Relaxed structures: R-3m Sb2Te3(0001) on I-42d CaGeN2(110)

5 cells of Sb2Te3(0001) on 3 of CaGeN2(110), with [10-10] along [1-10]; the film is strained by +3.6% and −1.0% in the plane and −1.5% along its normal. The learned potential PET-MAD placed the film on the substrate, for up to three pairs of terminations. DFT then relaxed up to 6 Å on each side of the interface, with the rest of the substrate held and the rest of the film rigid, and the same atoms of each slab alone.

The interface (30 Ca, 30 Ge, 60 N, 30 Sb and 45 Te atoms), relaxed in r2SCAN+rVV10:
195
Lattice="-5.6585 5.2024 0 -4.3451 -10.4047 0 0 0 61.44" pbc="T T F"
N -5.556 -5.267 6.516
N -5.994 -0.065 6.516
N -0.773 -0.065 6.516
Ca -4.687 -7.963 6.642
Ca -5.125 -2.761 6.642
Ca -5.562 2.442 6.642
Ge -7.168 -5.051 7.152
N -8.142 -3.507 7.247
N -2.921 -3.507 7.247
Ge -7.606 0.151 7.152
Ge -2.385 0.151 7.152
N -3.359 1.696 7.247
N -7.731 -6.071 8.548
N -8.168 -0.868 8.548
N -2.948 -0.868 8.548
Ca -9.875 -5.144 8.743
Ca -4.654 -5.144 8.743
Ca -5.092 0.058 8.743
Ge -7.623 -2.608 8.805
Ge -2.403 -2.608 8.805
Ge -2.841 2.594 8.805
N -5.388 -8.238 9.041
N -5.826 -3.035 9.041
N -6.264 2.167 9.041
N -8.441 -3.062 10.405
N -3.22 -3.062 10.405
N -3.658 2.141 10.405
Ge -4.565 -7.796 10.676
Ca -7.34 -5.18 10.728
Ge -5.003 -2.594 10.676
Ca -7.777 0.023 10.728
Ca -2.557 0.023 10.728
Ge -5.441 2.609 10.676
N -5.146 -6.057 10.987
N -5.584 -0.855 10.987
N -0.363 -0.855 10.987
N -4.938 -8.66 12.298
N -5.376 -3.457 12.298
N -5.814 1.745 12.298
Ge -4.783 -5.202 12.602
Ca -7.612 -2.601 12.602
Ca -2.392 -2.601 12.602
Ge -5.221 0 12.602
Ge 0 0 12.602
Ca -2.829 2.601 12.602
N -8.215 -5.647 12.907
N -2.994 -5.647 12.907
N -3.432 -0.444 12.907
N -5.605 -5.647 14.22
N -6.043 -0.444 14.22
N -0.822 -0.444 14.22
Ca -4.564 -7.804 14.524
Ge -7.393 -5.202 14.524
Ge -2.173 -5.202 14.524
Ca -5.002 -2.601 14.524
Ge -2.61 0 14.524
Ca -5.44 2.601 14.524
N -7.986 -3.457 14.828
N -2.765 -3.457 14.828
N -3.203 1.745 14.828
N -7.767 -6.059 16.142
N -2.546 -6.059 16.142
N -2.984 -0.856 16.142
Ca -4.783 -5.202 16.446
Ge -7.612 -2.601 16.446
Ge -2.392 -2.601 16.446
Ca -5.221 0 16.446
Ca 0 0 16.446
Ge -2.829 2.601 16.446
N -5.386 -8.248 16.75
N -5.824 -3.046 16.75
N -6.261 2.157 16.75
N -8.434 -3.046 18.063
N -3.213 -3.046 18.063
N -3.651 2.157 18.063
Ge -4.564 -7.804 18.367
Ca -7.393 -5.202 18.367
Ca -2.173 -5.202 18.367
Ge -5.002 -2.601 18.367
Ca -2.61 0 18.367
Ge -5.44 2.601 18.367
N -5.157 -6.059 18.672
N -5.595 -0.856 18.672
N -0.374 -0.856 18.672
N -4.931 -8.657 19.983
N -5.358 -3.457 19.986
N -5.803 1.745 19.987
Ca -7.128 -7.791 20.244
Ca -7.538 -2.566 20.243
Ca -2.344 -2.582 20.239
Ge -4.349 -10.395 20.297
Ge -4.786 -5.2 20.295
Ge -5.224 0.001 20.299
N -8.222 -5.662 20.566
N -3.004 -5.667 20.562
N -3.434 -0.456 20.557
N -5.601 -5.631 21.935
N -6.053 -0.462 21.921
N -0.819 -0.414 21.938
Ca -4.418 -7.736 22.218
Ge -7.398 -5.205 22.168
Ge -2.188 -5.216 22.168
Ge -2.623 -0.017 22.168
Ca -5.322 2.684 22.224
Ca -4.888 -2.579 22.251
N -7.918 -3.457 22.429
N -2.704 -3.465 22.415
N -3.189 1.72 22.426
N -7.917 -6.109 23.72
N -2.734 -6.113 23.717
N -3.154 -0.923 23.714
Ge -6.959 -7.666 23.806
Ge -2.166 -2.456 23.827
Ge -7.405 -2.443 23.852
Ca -5.321 -0.138 24.285
Ca -0.103 -0.13 24.345
N -5.336 -7.907 24.428
Ca -4.921 -5.408 24.363
N -6.199 2.533 24.441
N -5.778 -2.658 24.473
Te -8.731 -2.675 27.137
Te -7.34 -6.801 27.2
Te -4.446 -3.657 27.162
Te -1.603 -0.536 27.262
Te -5.881 0.537 27.355
Sb -5.45 -8.495 28.822
Sb -6.873 -4.317 28.82
Sb -2.717 -5.326 28.897
Sb -5.387 3.045 28.927
Sb -4.092 -1.139 29.028
Te -3.508 1.22 30.841
Te -5.007 -6.051 30.881
Te -9.238 -4.992 30.852
Te -2.125 -2.962 30.856
Te -6.378 -1.919 30.866
Sb -7.419 -6.7 32.822
Sb -4.55 -3.578 32.822
Sb -8.814 -2.538 32.822
Sb -1.68 -0.457 32.822
Sb -5.944 0.584 32.822
Te -5.542 -8.429 34.499
Te -2.673 -5.308 34.499
Te -6.937 -4.268 34.499
Te -4.067 -1.146 34.499
Te -5.461 3.016 34.499
Te -4.986 -6.061 37.477
Te -9.25 -5.02 37.477
Te -2.116 -2.939 37.477
Te -6.38 -1.899 37.477
Te -3.51 1.223 37.477
Sb -7.377 -6.744 39.15
Sb -4.507 -3.623 39.15
Sb -8.771 -2.582 39.15
Sb -1.637 -0.501 39.15
Sb -5.902 0.539 39.15
Te -5.511 -8.458 41.098
Te -2.641 -5.336 41.098
Te -6.905 -4.296 41.098
Te -4.035 -1.175 41.098
Te -5.43 2.987 41.098
Sb -5.042 -6.006 43.047
Sb -9.306 -4.965 43.047
Sb -2.172 -2.885 43.047
Sb -6.436 -1.844 43.047
Sb -3.566 1.277 43.047
Te -7.428 -6.695 44.725
Te -4.559 -3.574 44.725
Te -8.823 -2.533 44.725
Te -1.689 -0.453 44.725
Te -5.953 0.588 44.725
Te -5.477 -8.489 47.703
Te -2.607 -5.367 47.703
Te -6.872 -4.327 47.703
Te -4.002 -1.205 47.703
Te -5.396 2.957 47.703
Sb -4.999 -6.05 49.376
Sb -9.263 -5.01 49.376
Sb -2.129 -2.929 49.376
Sb -6.393 -1.888 49.376
Sb -3.524 1.233 49.376
Te -7.421 -6.699 51.315
Te -4.551 -3.578 51.315
Te -8.815 -2.538 51.315
Te -1.681 -0.457 51.315
Te -5.946 0.584 51.315
Sb -5.576 -8.39 53.269
Sb -2.706 -5.269 53.269
Sb -6.97 -4.228 53.269
Sb -4.101 -1.107 53.269
Sb -5.495 3.055 53.269
Te -5.106 -5.946 54.938
Te -9.371 -4.906 54.938
Te -2.237 -2.825 54.938
Te -6.501 -1.784 54.938
Te -3.631 1.337 54.938

The strained slab of R-3m Sb2Te3(0001) alone (30 Sb and 45 Te atoms), relaxed in r2SCAN+rVV10:
75
Lattice="-5.6585 5.2024 0 -4.3451 -10.4047 0 0 0 40.96" pbc="T T F"
Te -7.32 -6.797 6.643
Te -4.447 -3.679 6.641
Te -8.715 -2.636 6.64
Te -1.579 -0.553 6.645
Te -5.844 0.486 6.644
Sb -5.452 -8.506 8.31
Sb -2.583 -5.386 8.309
Sb -6.843 -4.345 8.307
Sb -3.977 -1.224 8.31
Sb -5.369 2.939 8.31
Te -5.003 -6.045 10.263
Te -9.264 -5.001 10.263
Te -2.131 -2.923 10.263
Te -6.398 -1.883 10.262
Te -3.528 1.239 10.265
Sb -7.436 -6.686 12.204
Sb -4.566 -3.565 12.204
Sb -8.831 -2.524 12.204
Sb -1.697 -0.444 12.204
Sb -5.961 0.597 12.204
Te -5.559 -8.416 13.882
Te -2.689 -5.295 13.882
Te -6.953 -4.254 13.882
Te -4.084 -1.133 13.882
Te -5.478 3.029 13.882
Te -5.002 -6.048 16.86
Te -9.266 -5.007 16.86
Te -2.132 -2.926 16.86
Te -6.397 -1.886 16.86
Te -3.527 1.236 16.86
Sb -7.394 -6.731 18.532
Sb -4.524 -3.609 18.532
Sb -8.788 -2.569 18.532
Sb -1.654 -0.488 18.532
Sb -5.918 0.553 18.532
Te -5.527 -8.445 20.48
Te -2.658 -5.323 20.48
Te -6.922 -4.283 20.48
Te -4.052 -1.161 20.48
Te -5.447 3.001 20.48
Sb -5.058 -5.993 22.43
Sb -9.322 -4.952 22.43
Sb -2.188 -2.871 22.43
Sb -6.452 -1.831 22.43
Sb -3.583 1.291 22.43
Te -7.445 -6.682 24.107
Te -4.575 -3.561 24.107
Te -8.84 -2.52 24.107
Te -1.706 -0.439 24.107
Te -5.97 0.601 24.107
Te -5.494 -8.475 27.085
Te -2.624 -5.354 27.085
Te -6.888 -4.314 27.085
Te -4.019 -1.192 27.085
Te -5.413 2.97 27.085
Sb -5.016 -6.037 28.758
Sb -9.28 -4.997 28.758
Sb -2.146 -2.916 28.758
Sb -6.41 -1.875 28.758
Sb -3.54 1.246 28.758
Te -7.438 -6.686 30.697
Te -4.568 -3.565 30.697
Te -8.832 -2.524 30.697
Te -1.698 -0.443 30.697
Te -5.962 0.597 30.697
Sb -5.593 -8.377 32.652
Sb -2.723 -5.255 32.652
Sb -6.987 -4.215 32.652
Sb -4.117 -1.094 32.652
Sb -5.512 3.068 32.652
Te -5.123 -5.933 34.32
Te -9.387 -4.892 34.32
Te -2.253 -2.812 34.32
Te -6.518 -1.771 34.32
Te -3.648 1.35 34.32
